Relaxed structures from a DFT study of an O vacancy near the interface of amorphous Al2O3 on amorphous InGaZnO4

They can include metastable forms and reference structures, such as a clean host or a free molecule. Learned potentials proposed many of the starting structures, and made any amorphous part.

A periodic cell (Al104Ga40In40O315Zn40), relaxed in HSE06:
539
Lattice="11 11 0 -11 11 0 0 0 25.6374" pbc="T T T"
O -3.425 9.458 0.221
O 7.579 9.463 0.214
O 0.269 9.901 0.224
O 0.261 20.905 0.225
Ga -2.698 3.743 0.301
Ga -2.692 14.75 0.298
In 2.586 3.952 0.485
In 2.584 14.944 0.484
O -5.304 7.188 0.634
O 5.707 7.194 0.644
Zn -4.088 11.224 0.643
Zn 6.909 11.225 0.647
Zn -7.463 11.547 0.66
Zn 3.553 11.544 0.673
In -1.593 9.068 1.042
In -1.594 20.067 1.042
O -2.021 5.314 1.082
In -0.048 6.124 1.15
In -7.424 7.514 1.052
In 3.583 7.517 1.058
O 1.393 7.701 1.114
Ga -5.309 16.309 1.063
O -2.013 16.322 1.075
Ga 5.685 16.305 1.063
In -0.041 17.13 1.145
O 1.39 18.709 1.107
O -5.164 14.221 1.167
O 5.84 14.218 1.167
O 3.839 5.396 1.281
O 3.834 16.394 1.278
O -1.917 2.672 1.609
Zn -0.008 2.878 1.613
O -7.661 9.811 1.576
O 3.343 9.804 1.582
O -7.947 13.208 1.632
O 3.065 13.208 1.639
O -1.918 13.679 1.609
Zn -0.009 13.881 1.611
O 0.39 0.947 1.721
O 0.393 11.951 1.72
Zn -9.539 9.64 1.814
Zn 1.465 9.637 1.815
O 0.921 4.464 2.182
O 0.922 15.466 2.18
O -5.18 11.281 2.32
O 5.809 11.28 2.317
O -1.34 7.524 2.512
O -2.188 10.554 2.478
O 8.807 10.551 2.483
O -1.343 18.526 2.515
Ga -5.183 13.102 2.559
Ga 5.813 13.101 2.562
O -4.622 5.56 2.852
Zn -2.557 5.789 2.936
O -4.617 16.56 2.853
Zn -2.554 16.79 2.926
O -6.705 7.698 3.059
O 4.3 7.694 3.066
Ga -0.623 11.28 3.079
Ga 10.372 11.282 3.081
Ga -8.153 13.015 3.43
Ga 2.85 13.013 3.436
Zn -2.144 2.848 3.516
O 0.417 9.713 3.486
In -6.725 9.873 3.454
In 4.271 9.872 3.463
Zn -2.14 13.848 3.516
O 0.412 20.713 3.484
O 1.071 6.7 3.699
O 1.068 17.706 3.697
O -3.833 13.048 3.813
O 7.168 13.041 3.81
Ga -0.246 7.962 3.938
O -6.395 13.657 3.872
O 4.607 13.656 3.88
Ga -0.251 18.965 3.944
Ga 1.355 4.859 3.967
Zn -6 15.667 3.971
Zn 5.002 15.666 3.978
Ga 1.359 15.863 3.961
In -3.615 10.9 4.12
In 7.384 10.899 4.127
O -8.089 11.342 4.125
O 2.905 11.34 4.133
Zn 2.886 18.107 4.249
O -1.69 4.536 4.266
Zn 2.89 7.098 4.252
In -4.984 7.321 4.274
In 6.02 7.323 4.277
O -1.695 15.541 4.258
O 1.641 2.996 4.365
O -4.968 9.377 4.396
O 6.027 9.381 4.406
O 1.647 13.998 4.364
O -0.883 1.442 4.484
O -0.876 12.442 4.479
O 3.216 5.164 4.566
O 3.217 16.174 4.56
O -3.105 6.889 4.994
Zn -9.386 10.168 5.022
Zn 1.609 10.162 5.037
O -3.107 17.896 5.007
O -8.027 8.819 5.114
O 2.968 8.812 5.112
O -2.25 10.067 5.496
O 8.739 10.066 5.513
Ga -5.297 13.395 5.494
Ga 5.704 13.398 5.504
O -4.833 15.199 5.524
O 6.179 15.198 5.522
Zn 0.128 2.956 5.675
O -0.376 8.104 5.728
Zn 0.133 13.959 5.672
O -0.377 19.107 5.737
O 0.866 4.911 5.893
O -4.436 11.863 5.926
O 6.573 11.87 5.934
O 0.862 15.909 5.879
In -2.752 16.002 5.949
In -2.755 4.997 5.954
O -5.936 6.833 6.113
O 5.051 6.829 6.11
In 2.791 4.035 6.383
In 2.794 15.042 6.377
In -1.215 11.528 6.479
In 9.773 11.534 6.488
In -2.346 8.22 6.55
O -6.865 13.318 6.579
O 4.142 13.325 6.586
In -2.348 19.221 6.573
Zn 0.28 6.549 6.719
O -10.172 10.73 6.718
O 0.843 10.731 6.742
Zn 0.279 17.537 6.713
In -7.13 8.287 6.918
In 3.869 8.293 6.914
O -1.266 2.594 7.041
O -1.264 13.59 7.027
Zn -8.268 11.925 7.098
Zn 2.735 11.955 7.095
O 1.496 2.532 7.187
O 1.492 13.545 7.187
O -6.843 10.384 7.278
O 4.138 10.396 7.261
Zn -5.361 5.398 7.384
O -1.609 6.303 7.363
Zn -5.362 16.385 7.359
O -1.608 17.298 7.364
O 1.735 7.71 7.62
O 1.735 18.689 7.599
In -4.621 10.803 7.653
In 6.392 10.807 7.657
O -3.567 4.424 7.786
O -3.927 8.805 7.801
O 7.049 8.793 7.804
O -3.57 15.424 7.775
Ga 0.818 20.298 7.909
O 4.003 4.482 8.022
Ga 0.852 9.328 7.968
O 4 15.496 7.999
O -2.553 11.412 8.133
O 8.447 11.415 8.152
In -2.909 13.544 8.489
In 8.077 13.548 8.525
Ga -6.583 13.681 8.54
O -4.909 12.87 8.642
Ga 4.43 13.72 8.562
O -0.867 20.049 8.643
O -0.843 9.066 8.659
O 6.083 12.867 8.672
In 0.233 3.003 8.806
In 0.249 14.023 8.819
Zn -2.442 5.504 9.012
O -6.793 8.319 9.01
O 4.173 8.332 9.01
Zn -2.452 16.507 9.007
Ga 3.893 10.249 9.135
O -7.668 12.144 9.099
O 3.332 12.172 9.109
Ga -7.107 10.212 9.169
O -5.071 6.113 9.278
O 5.924 6.107 9.263
O -9.019 9.754 9.338
O 2.004 9.773 9.425
O -0.025 1.078 9.545
O -0.02 12.092 9.549
O -1.564 3.778 9.64
Zn 2.284 7.554 9.571
In -4.696 8.139 9.639
In 6.255 8.141 9.645
O -1.573 14.778 9.621
Zn 2.266 18.603 9.568
O 5.704 10.358 9.737
O -5.293 10.369 9.766
O 1.656 3.89 10.008
In -1.619 10.911 9.961
In 9.372 10.919 9.99
O 1.684 14.906 10.002
Ga -0.997 7.9 10.146
Zn -9.328 11.487 10.142
Ga -1.013 18.901 10.145
O -2.655 7.052 10.22
Zn 1.677 11.537 10.178
O -2.667 18.043 10.232
Ga 4.72 5.222 10.306
O 0.505 6.91 10.374
O -6.489 14.378 10.361
O 4.524 14.448 10.369
Ga 4.713 16.302 10.376
O 0.497 17.934 10.388
Zn -4.857 12.213 10.547
Zn 6.141 12.151 10.587
O -2.907 12.473 10.58
O 8.085 12.48 10.599
O 3.268 6.392 10.756
O 3.226 17.439 10.764
Ga 2.852 3.007 11.175
Ga 2.88 14.041 11.185
O -1.25 9.372 11.296
O -1.249 20.367 11.308
In 1.159 5.301 11.592
In 1.231 16.357 11.589
O -8.828 12.405 11.713
In -1.821 13.825 11.716
In -1.821 2.83 11.752
O 2.179 12.452 11.753
O 5.705 8.464 11.934
O -7.62 9.36 11.864
O 5.493 5.765 12.027
O -5.553 5.943 12.034
Zn -3.441 6.276 11.976
Ga -6.769 7.522 11.996
O -5.101 8.493 11.962
Zn -3.407 17.255 11.988
Ga 4.32 7.228 12.078
O -5.712 12.194 12.249
O 5.212 12.195 12.243
O -0.069 14.73 12.17
O -0.07 3.688 12.272
O -2.892 4.514 12.393
Zn -6.009 10.318 12.434
O -2.862 15.5 12.425
O 2.836 4.253 12.497
O 2.851 15.285 12.505
Zn 4.564 10.398 12.593
O -0.875 1.077 12.796
O -0.845 12.158 12.816
Ga 0.945 1.265 13.069
Ga -1.155 8.93 13.089
Ga 0.97 12.339 13.129
Ga -1.233 19.942 13.111
O -2.681 7.754 13.203
O -2.786 18.815 13.168
Ga -8.726 9.107 13.344
Ga 2.429 9.316 13.298
O 0.617 8.354 13.383
Zn 4.358 15.903 13.45
O 0.523 19.273 13.432
Zn 4.34 4.722 13.5
O 3.268 7.437 13.494
O 3.259 18.352 13.522
O 0.602 5.633 13.618
Ga 6.595 8.499 13.716
Ga -5.012 12.975 13.718
Ga 5.926 13.019 13.685
O 0.599 16.609 13.655
Ga -4.286 8.439 13.767
O -3.173 13.177 13.82
O 7.782 13.177 13.771
O -9.467 10.747 13.928
Al -0.014 15.013 13.917
O 1.45 10.826 14.025
O 5.871 14.826 14.006
Al 0.068 4.016 14.063
Al -3.259 4.052 14.054
O -4.737 10.186 14.091
O 6.17 10.228 14.07
O -5.106 14.773 14.055
Al -3.238 15.051 14.089
O 1.027 2.547 14.328
O 1.02 13.674 14.363
Al 0.71 7.039 14.578
O -1.528 9.927 14.566
O 9.477 9.933 14.607
Al 0.641 17.978 14.663
O -1.559 3.829 14.837
In -1.669 12.04 14.809
In 9.294 12.062 14.791
O -1.528 14.894 14.856
O -3.529 5.574 15.037
O -3.55 16.588 15.037
O -7.888 9.229 15.113
O -5.233 7.607 15.225
O 5.725 7.639 15.217
O 3.064 9.246 15.171
O 4.135 5.71 15.316
Al -7.357 7.509 15.338
Al 3.638 7.534 15.329
O -5.66 12.431 15.405
O 5.301 12.466 15.382
O 4.139 16.707 15.36
O -0.768 7.25 15.522
O -0.817 18.229 15.6
O 1.986 6.775 15.722
Al -9.046 10.438 15.669
Al 1.902 10.449 15.725
Al -4.791 10.914 15.7
Al 6.158 10.945 15.68
O 3.095 3.416 15.831
Al -5.161 5.7 15.837
Al -5.176 16.718 15.841
O 1.973 17.768 15.752
O 3.068 14.419 15.876
Al -2.306 6.473 15.998
Al -1.17 8.963 16.009
Al 1.416 2.533 16.078
O 0.678 4.274 16.076
Al 2.451 5.06 16.084
Al 1.387 13.551 16.13
Al 2.48 16.067 16.139
Al -2.381 17.491 16.07
Al -1.169 19.967 16.063
O -3.149 11.28 16.245
O 7.803 11.328 16.217
O -8.751 12.007 16.312
O -0.468 1.881 16.443
O -2.778 8.208 16.372
O 8.193 8.253 16.383
O 0.413 9.681 16.433
O 2.224 12.023 16.351
O -0.479 12.893 16.41
Al -6.386 13.763 16.421
Al 4.593 13.768 16.433
O 0.697 15.282 16.406
O 0.47 20.655 16.378
Al -1.177 3.579 16.657
Al -1.161 14.586 16.683
O -5.447 9.733 16.809
O 5.515 9.767 16.812
O -5.259 15.122 16.788
O 5.758 15.1 16.771
Al -4.461 8.201 16.941
Al 6.51 8.243 16.933
O -2.056 5.159 17.184
O -2.937 13.795 17.223
O 8.086 13.822 17.237
O -2.094 16.139 17.206
O -7.04 7.676 17.293
O 3.95 7.668 17.297
O -4.363 6.381 17.384
O -4.351 17.418 17.358
Al -3.708 4.341 17.612
Al -3.718 15.303 17.627
O -8.266 10.167 17.691
O 2.692 10.17 17.723
Al -6.8 9.316 17.847
Al 4.162 9.319 17.844
Al -3.087 12.147 17.784
Al 7.895 12.166 17.771
O 2.513 5.221 17.854
O -6.702 12.942 17.936
O 4.289 12.939 17.946
O 2.589 16.24 17.901
O 1.54 2.587 18.055
Al 0.949 9.584 18.141
Al -8.362 12.059 18.145
O 1.516 13.555 18.133
Al 0.987 20.582 18.09
Al 2.62 12.064 18.177
Al 2.726 6.882 18.341
Al 2.753 17.901 18.359
O -0.676 3.517 18.489
O -0.732 14.494 18.534
Al 1.114 15.339 18.5
Al -0.11 1.795 18.635
Al 1.152 4.31 18.639
O 1.366 7.943 18.579
O -4.511 11.537 18.649
O 1.379 18.953 18.579
O -0.809 20.095 18.564
O -4.243 8.493 18.721
O 6.729 8.507 18.717
O -0.806 9.089 18.654
O 6.488 11.55 18.651
O 9.327 11.816 18.739
O -10.128 11.211 18.824
O -1.672 11.825 18.78
Al -0.113 12.81 18.751
O 0.118 5.745 18.916
O 0.847 11.205 18.895
O 0.085 16.762 18.851
Al -3.805 17.794 19.142
Al -1.541 5.044 19.222
Al -3.791 6.779 19.152
Al -1.554 16.051 19.219
O -3.529 4.737 19.328
Al -0.313 7.434 19.308
O -3.551 15.742 19.331
O -2.073 17.838 19.343
Al -0.315 18.439 19.275
O -2.058 6.819 19.353
Al -5.881 12.508 19.475
Al 5.115 12.514 19.478
O -6.44 9.35 19.629
O 4.539 9.353 19.63
Al 9.478 10.309 19.646
Al -1.516 10.319 19.692
Al -4.614 9.968 19.793
Al 6.374 9.977 19.787
O 3.463 6.739 19.945
O -7.658 11.881 19.884
O 3.34 11.887 19.903
O 3.475 17.769 19.966
O 1.886 4.244 20.341
O 1.834 15.287 20.311
O 0.454 1.922 20.438
O -5.042 6.388 20.358
O 5.949 6.395 20.353
O -3.013 10.191 20.522
O 7.991 10.18 20.499
O 0.431 12.911 20.523
O -5.017 13.804 20.458
O 5.984 13.806 20.458
Al -6.142 7.769 20.749
Al 4.845 7.772 20.732
Al -10.029 11.205 20.711
O -8.943 9.762 20.843
Al 0.96 11.193 20.772
Al -4.847 15.628 20.786
Al 6.151 15.624 20.785
O 2.055 9.753 20.871
Al -7.248 10.46 20.945
Al 3.746 10.467 20.949
O -5.431 11.355 20.883
O 5.571 11.356 20.882
O -1.231 15.714 20.947
O -1.229 4.693 20.95
O 0.103 7.464 21.03
Al 2.939 16.478 21.032
O 0.108 18.47 20.998
Al 2.954 5.476 21.057
O -0.579 10.387 21.136
O -0.562 21.382 21.076
Al 1.305 3.002 21.469
O -4.792 8.785 21.459
O 6.196 8.793 21.45
Al 1.311 14.046 21.455
O 4.379 4.575 21.64
O 4.363 15.571 21.624
Al 0.061 5.768 21.817
Al 1.658 8.163 21.784
Al -4.402 12.664 21.814
Al 6.595 12.665 21.812
Al 0.069 16.778 21.805
Al 1.663 19.174 21.762
O 3.616 8.243 22.004
O -7.377 8.284 22.002
Al -3.408 9.623 22.141
Al 7.59 9.623 22.123
O 1.84 17.299 22.149
O 1.833 6.275 22.157
O -2.741 13.349 22.248
O 8.257 13.344 22.245
O -3.819 4.851 22.303
O -3.815 15.857 22.303
Al -2.136 4.194 22.391
Al -2.129 15.206 22.389
O -10.007 11.475 22.524
O -8.308 13.456 22.497
O 2.683 13.459 22.491
O 0.451 3.977 22.635
O 1.001 11.435 22.581
O 0.459 15.005 22.636
O -7.139 10.941 22.752
O 3.864 10.939 22.756
Al -0.4 10.228 22.906
Al -6.855 14.364 22.91
Al 4.139 14.366 22.903
Al -0.396 21.242 22.86
O -1.952 9.069 23.007
O 9.056 9.077 22.975
O -4.008 11.11 23.01
O 6.995 11.108 23.002
O -1.213 5.925 23.093
O -5.392 13.391 23.126
O 5.604 13.394 23.122
O -1.208 16.94 23.084
O 0.753 8.832 23.284
Al -8.539 11.854 23.297
Al 2.47 11.862 23.314
O 0.761 19.86 23.264
O -5.965 6.463 23.588
O 5.039 6.456 23.614
Al -6.852 7.927 23.623
Al 4.152 7.919 23.628
Al -4.425 5.758 23.706
Al -5.653 10.843 23.721
Al 5.352 10.84 23.719
Al -4.417 16.76 23.71
Al -1.715 18.464 23.747
Al -1.717 7.451 23.76
Al -2.304 12.724 23.862
Al 8.693 12.717 23.859
O -1.69 3.535 24.195
O -3.415 7.153 24.19
O -5.633 9.138 24.239
O 5.367 9.135 24.237
O -1.02 11.527 24.196
O 9.987 11.526 24.17
O -1.683 14.543 24.193
O -3.411 18.163 24.183
Al 0.096 3.921 24.322
Al 0.103 14.931 24.32
O -6.939 14.476 24.676
O 4.058 14.473 24.671
O 2.836 8.051 24.761
O 2.831 19.056 24.755
Al 1.045 8.381 25.011
O -8.867 11.528 24.953
O 2.15 11.541 24.974
Al -5.286 13.645 25.017
Al 5.713 13.647 25.012
Al 1.04 19.395 24.997
O -4.313 4.608 25.097
O -4.302 15.614 25.103
O 0.998 5.118 25.22
O -0.735 7.65 25.23
Al -4.444 8.215 25.18
Al 6.559 8.217 25.179
O -5.809 11.812 25.215
O 5.196 11.811 25.212
O -3.499 12.961 25.174
O 7.501 12.957 25.172
O 1.004 16.124 25.221
O -0.732 18.661 25.216
O 0.564 2.558 25.327
O 0.572 13.566 25.325
Al 0.427 0.734 25.485
Al 0.437 11.738 25.488
